Relaxed surfaces of Ta2O5 (I-4m2)

Miller indices refer to the conventional cell with roughly a = 3.9 Å, c = 26.0 Å. A slab's termination, or an adsorbate's site, needn't be the most stable one. Unless it was free, the lattice is the bulk crystal's, which may come from another functional.

A (105) slab (80 O and 32 Ta atoms), relaxed in r2SCAN with the first 42 atoms held:
112
Lattice="7.6733 0 0 -1.9183 16.3269 0 0 0 26.8726" pbc="T T F"
O 1.918 13.506 11.206
O 5.755 13.506 11.206
O 1.918 10.517 11.407
O 5.755 10.517 11.407
O 1.918 7.879 11.862
O 5.755 7.879 11.862
O 1.918 4.747 11.959
O 5.755 4.747 11.959
Ta 1.918 14.944 12.25
Ta 5.755 14.944 12.25
O 1.918 2.245 12.513
O 5.755 2.245 12.513
O 0 15.511 12.661
O 3.837 15.511 12.661
Ta 1.918 9.565 13.086
Ta 5.755 9.565 13.086
O 0 9.74 13.213
O 3.837 9.74 13.213
O 0 0.559 13.66
O 3.837 0.559 13.66
O 0 3.959 13.757
O 3.837 3.959 13.757
Ta 1.918 0.838 13.862
Ta 5.755 0.838 13.862
Ta 1.918 4.187 13.923
Ta 5.755 4.187 13.923
O 1.918 14.045 13.967
O 5.755 14.045 13.967
O 1.918 11.252 14.31
O 5.755 11.252 14.31
O 1.918 8.263 14.512
O 5.755 8.263 14.512
O 1.918 5.625 14.967
O 5.755 5.625 14.967
O 1.918 2.493 15.063
O 5.755 2.493 15.063
Ta 1.918 12.69 15.354
Ta 5.755 12.69 15.354
O 0 16.318 15.618
O 3.837 16.318 15.618
O 0 13.257 15.766
O 3.837 13.257 15.766
O 1.888 3.783 6.186
O 6.792 4.726 6.715
O 1.39 6.539 7.093
O 3.7 8.603 7.155
O -0.281 8.72 7.188
O 4.054 5.462 7.339
Ta 0.891 4.391 7.434
Ta 5.189 4.189 7.629
Ta 1.73 8.247 7.574
Ta 5.565 8.789 7.791
O 4.308 2.52 7.9
O -1.875 16.09 7.92
O 1.964 15.955 8.001
O 0.145 2.702 8.1
O 1.823 10.378 8.591
O 5.594 10.413 8.637
Ta 3.926 0.932 9.112
Ta 0.088 0.991 9.118
O 5.657 7.54 9.094
O 1.901 7.757 9.295
O 1.809 4.576 9.371
O 5.767 4.57 9.45
O 2.026 1.512 9.539
O 5.854 1.426 9.677
O -0.081 12.056 9.765
O 3.814 12.077 9.784
Ta 1.883 11.61 9.922
Ta 5.715 11.786 10.101
O 3.883 2.919 10.637
O -0.027 6.247 10.597
O 3.815 6.203 10.637
O 0.05 2.867 10.738
Ta 1.982 3.163 10.71
Ta 5.734 6.442 10.737
Ta 1.908 6.453 10.736
Ta 5.83 3.076 10.787
O -1.829 16.191 10.815
O 1.972 16.245 10.831
Ta 1.918 7.261 16.065
Ta 5.755 7.26 16.068
O 0 7.238 16.311
O 3.837 7.238 16.311
O 1.919 14.352 16.922
O 5.755 14.351 16.916
Ta 1.919 1.443 16.95
Ta 5.756 1.442 16.955
O -0.001 1.711 16.975
O 3.838 1.71 16.976
O 1.92 11.521 17.049
O 5.756 11.52 17.044
O 1.919 8.786 17.476
O 5.756 8.785 17.475
Ta 0 14.543 17.455
Ta 3.837 14.539 17.456
O 1.918 5.924 17.757
O 5.755 5.922 17.754
O 1.917 0.02 18.195
O 5.756 0.017 18.196
O 1.918 3.143 18.163
O 5.755 3.141 18.165
Ta 1.919 10.331 18.373
Ta 5.756 10.332 18.371
O -0.003 13.478 18.822
O 3.84 13.474 18.823
Ta 1.918 4.699 19.033
Ta 5.755 4.699 19.033
O 0 10.334 18.979
O 3.839 10.333 18.979
O -0.001 4.802 19.674
O 3.838 4.802 19.674

A (116) slab (50 O and 20 Ta atoms), relaxed in r2SCAN with the first 26 atoms held:
70
Lattice="5.4258 0 0 0 15.518 0 0 0 26.7235" pbc="T T F"
Ta 2.713 7.962 11.337
O 2.713 3.908 12.026
O 1.356 1.393 12.07
O 1.356 6.654 12.124
O 4.069 11.777 12.094
O 0 14.447 12.145
O 4.069 1.75 12.289
O 4.069 7.011 12.344
O 2.713 9.475 12.269
O 1.356 12.145 12.32
O 0 4.496 12.388
Ta 0 0.442 13.077
Ta 4.069 3.49 13.362
Ta 2.713 11.249 13.362
Ta 0 6.539 13.647
O 0 2.485 14.336
O 4.069 5.231 14.434
O 1.356 10.354 14.403
O 4.069 15.488 14.38
O 2.713 13.024 14.455
O 1.356 0.327 14.599
O 0 8.052 14.579
O 4.069 10.722 14.63
O 2.713 3.073 14.698
O 1.356 5.588 14.654
Ta 2.713 14.537 15.387
O 0.052 2.26 7.135
O 2.853 14.019 7.39
O 0.469 5.277 7.757
O 4.776 7.986 7.823
O 3.577 4.545 7.992
Ta 5.227 3.41 8.373
Ta 4.425 6.135 8.493
Ta 2.704 14.241 9.096
Ta 5.419 9.247 9.175
O 2.359 0.564 9.675
O 5.231 11.007 9.694
O 4.163 2.577 9.751
O 1.39 3.355 9.839
O 1.62 8.673 9.787
O 1.422 13.084 9.778
O 4.282 13.727 9.946
O 2.642 6.139 10.017
O 5.248 5.653 10.105
O 4.301 8.438 10.322
Ta 2.631 2.029 10.762
Ta 1.409 5.023 10.984
Ta 0.003 12.605 11.037
Ta 1.409 1.958 15.74
Ta 0.003 9.894 15.686
Ta 2.631 4.952 15.962
O 4.301 14.061 16.402
O 5.248 1.328 16.619
O 2.642 0.842 16.707
O 4.282 8.772 16.777
O 1.39 3.626 16.884
O 1.422 9.414 16.946
O 1.62 13.826 16.936
O 4.163 4.404 16.973
O 2.359 6.417 17.049
O 5.231 11.492 17.03
Ta 5.419 13.252 17.549
Ta 2.704 8.258 17.628
Ta 4.425 0.846 18.231
Ta 5.227 3.571 18.35
O 3.577 2.436 18.731
O 4.776 14.513 18.901
O 0.469 1.704 18.966
O 2.853 8.48 19.334
O 0.052 4.721 19.588

A (101) slab (30 O and 12 Ta atoms), relaxed in r2SCAN with the first 16 atoms held:
42
Lattice="3.8366 0 0 -1.9183 13.351 0 0 0 26.9168" pbc="T T F"
O 1.918 12.31 11.247
O 0 3.273 11.873
O 1.918 6.052 12.277
O 0 8.149 12.581
Ta 1.918 8.427 12.622
O 1.918 10.186 12.877
Ta 1.918 12.248 13.176
O 0 12.462 13.207
O 0 0.96 13.476
Ta 0 2.718 13.731
O 1.918 3.412 13.832
O 0 5.094 14.076
Ta 1.918 5.435 14.125
O 1.918 7.458 14.419
O 1.918 11.759 15.044
O 0 2.722 15.67
O 1.918 12.549 7.533
O 0 8.881 8.347
O 1.918 6.807 8.516
Ta 1.918 9.011 8.819
O 1.918 10.698 9.29
Ta 1.918 12.888 9.25
O 0 1.757 9.418
O 0 13.245 9.464
O 1.918 3.994 9.77
Ta 0 3.388 10.063
O 0 5.59 10.151
Ta 1.918 6.101 10.157
O 1.918 8.115 10.599
O 1.918 5.387 16.085
O 0 7.596 16.351
Ta 1.918 7.829 16.546
Ta 1.918 11.673 16.838
O 1.918 9.602 16.941
O 0 0.208 17.279
O 0 11.561 17.271
O 1.918 2.86 17.634
Ta 0 2.062 17.686
Ta 1.918 4.893 17.849
O 0 4.598 18.182
O 1.918 6.771 18.205
O 0 2.019 19.419

A (001) slab (10 O and 4 Ta atoms), relaxed in r2SCAN with the first 6 atoms held:
14
Lattice="3.8366 0 0 0 3.8366 0 0 0 26.2445" pbc="T T F"
O 0 0 11.627
Ta 0 1.918 11.972
O 1.918 1.918 12.317
O 0 1.918 14.017
O 1.918 0 14.436
Ta 1.918 1.918 14.717
O 0 0 7.441
Ta 0 0 9.157
O 1.918 0 9.508
O 0 1.918 10.006
O 1.918 1.918 16.609
Ta 1.918 1.918 18.494
O 0 1.918 18.84
O 1.918 0 18.88
